Relaxed point defects in NiCr2GeO6 (R3)

Each is one defect in a periodic cell, named by the atoms that it adds and removes. Nearby atoms may have rearranged, and its site needn't be the most stable one. Unless it was free, the lattice is the bulk crystal's, which may come from another functional.

One O vacancy (Cr28Ge14Ni14O83), relaxed in r2SCAN+U:
139
Lattice="7.4581 -1.4353 8.9762 -4.9721 -5.7413 8.9762 0 0 -26.9287" pbc="T T T"
O -0.864 -1.32 -23.543
O -1.698 -2.657 -21.319
O 1.028 -1.505 -21.318
Cr -0.003 -2.869 -20.363
Cr 2.485 -1.434 -19.964
O 1.573 -2.952 -19.055
O -0.718 -1.461 -19.053
O 4.257 -1.462 -19.059
Ge -2.49 -4.313 -18.167
Ni -0.002 -2.867 -17.658
O -1.824 -3.019 -16.831
O 3.146 -3.01 -16.834
O 0.785 -1.216 -16.832
O 5.76 -1.219 -16.834
Cr 2.481 -1.432 -15.882
Cr -2.492 -4.309 -15.473
O -3.409 -5.815 -14.561
O -0.717 -4.335 -14.57
O 1.624 -2.757 -14.573
O -0.914 -1.517 -14.57
O 4.06 -1.517 -14.571
Ge 0 -2.868 -13.69
Ge 4.968 -2.869 -13.682
Ni -0.001 -5.747 -13.179
Ni 2.488 -1.431 -13.178
O 0.794 -4.098 -12.354
O 0.668 -1.576 -12.351
O -1.824 -5.875 -12.342
O -1.452 -2.945 -12.343
O 3.518 -2.943 -12.346
O 5.632 -1.575 -12.343
Cr -2.487 -4.306 -11.392
Cr 2.49 -4.311 -11.395
Cr 0.015 -2.881 -11.001
Cr 4.971 -2.871 -10.987
O -3.35 -5.625 -10.085
O 1.625 -5.628 -10.082
O -0.911 -4.388 -10.088
O 4.061 -4.397 -10.081
O 1.777 -2.9 -10.085
O -0.825 -1.321 -10.096
O 4.112 -1.32 -10.081
Ge -0.001 -5.738 -9.195
Ge 2.489 -1.433 -9.195
Ni -2.495 -4.314 -8.692
Ni 2.482 -4.305 -8.686
O -1.457 -5.814 -7.862
O 3.515 -5.813 -7.856
O 0.653 -4.438 -7.861
O -1.729 -2.659 -7.887
O 3.273 -2.657 -7.858
O 1.029 -1.501 -7.861
O 5.998 -1.504 -7.854
Cr 2.482 -7.172 -6.9
Cr -0.017 -2.853 -6.901
Cr 4.97 -2.871 -6.904
Cr -0.006 -5.735 -6.504
Cr 2.483 -1.435 -6.5
O -3.203 -5.767 -5.595
O 1.764 -5.767 -5.591
O -0.869 -4.185 -5.602
O 4.11 -4.195 -5.592
O 1.575 -2.957 -5.598
O -0.687 -1.469 -5.587
O 4.249 -1.471 -5.588
Ge -2.492 -4.297 -4.714
Ge 2.482 -4.304 -4.707
Ge 0 -0.01 -4.715
Ni 2.479 -7.173 -4.193
Ni 0.001 -2.864 -4.202
Ni 4.972 -2.873 -4.197
O -1.697 -5.523 -3.373
O 3.274 -5.524 -3.364
O 1.032 -4.375 -3.366
O -1.825 -3.007 -3.374
O 3.15 -3.011 -3.366
O 0.799 -1.226 -3.356
O 5.754 -1.232 -3.346
Cr -4.962 -5.735 -2.426
Cr -0.003 -5.739 -2.417
Cr 2.486 -1.441 -2.409
Cr -2.485 -4.301 -2.018
Cr 2.483 -4.304 -2.011
Cr 0.004 -0.003 -2.012
O -3.391 -5.821 -1.106
O 1.571 -5.823 -1.107
O -0.716 -4.331 -1.109
O 4.24 -4.309 -1.073
O 1.641 -2.758 -1.078
O -0.908 -1.521 -1.104
O 4.055 -1.535 -1.077
Ge 5.047 -2.859 -0.253
Ge 2.483 -7.17 -0.212
Ge -0.007 -2.872 -0.212
Ni -4.959 -5.729 0.29
Ni 0.001 -5.736 0.292
Ni 2.492 -1.474 0.314
O -1.822 -5.879 1.121
O 3.144 -5.872 1.109
O 0.787 -4.076 1.108
O -1.457 -2.936 1.121
O 0.674 -1.571 1.124
O 5.603 -1.574 1.095
Cr -2.484 -4.304 2.076
Cr 2.504 -4.252 2.055
Cr 4.898 -2.882 2.436
Cr 2.48 -7.16 2.479
Cr -0.003 -2.869 2.478
O -3.339 -5.624 3.386
O 1.614 -5.646 3.414
O -0.91 -4.391 3.387
O 4.041 -4.395 3.379
O 1.767 -2.884 3.379
O 4.082 -1.312 3.368
Ge -0.002 -5.749 4.275
Ge 2.477 -1.428 4.273
Ni -2.485 -4.307 4.782
Ni 2.477 -4.307 4.768
O -1.454 -5.818 5.617
O 3.519 -5.808 5.605
O 0.658 -4.449 5.619
O 3.272 -2.654 5.605
O 6.008 -1.51 5.606
Cr 4.97 -2.869 6.556
Cr -0.001 -5.738 6.972
O -3.194 -5.786 7.882
O 1.775 -5.77 7.873
O -0.863 -4.194 7.879
O 4.11 -4.189 7.87
Ge 2.486 -4.3 8.759
Ni 4.969 -2.866 9.265
O -1.709 -5.549 10.101
O 3.276 -5.526 10.097
O 1.029 -4.381 10.095
Cr -0.011 -5.742 11.048
Cr 2.483 -4.307 11.453
O 1.571 -5.831 12.354
O 4.255 -4.334 12.361
O 3.151 -5.886 14.583
